Relaxed structures: Cu6Sn5 with Au on 6 of 12 Cu sites and Zn on 4 of 10 Sn sites

The cell and atoms relaxed within their starting symmetry. The learned potential PET-MAD chose the sites of any additives.

The crystal (Au6Cu6Sn6Zn4), relaxed in r2SCAN:
22
Lattice="6.7044 0.1707 0.1325 2.7892 6.1996 0.0956 1.4888 0.9386 9.8109" pbc="T T T"
Au 0.071 0.034 0.002
Zn 5.203 4.893 0.494
Cu 2.109 1.267 1.043
Sn 8.361 4.132 1.649
Au 4.159 2.79 1.837
Cu 3.872 5.432 2.503
Sn 6.496 1.674 2.74
Cu 6.069 4.234 3.088
Sn 3.148 0.687 3.445
Au 8.224 5.344 4.188
Sn 4.031 4.113 4.806
Cu 7.368 0.713 5.118
Zn 6.999 3.305 5.382
Au 2.684 1.91 5.87
Sn 7.783 6.643 6.58
Cu 4.902 3.088 7.012
Zn 4.591 5.738 7.319
Cu 7.151 1.84 7.455
Au 6.768 4.463 8.035
Sn 2.681 3.064 8.435
Au 8.936 5.971 9.014
Zn 5.668 2.397 9.415
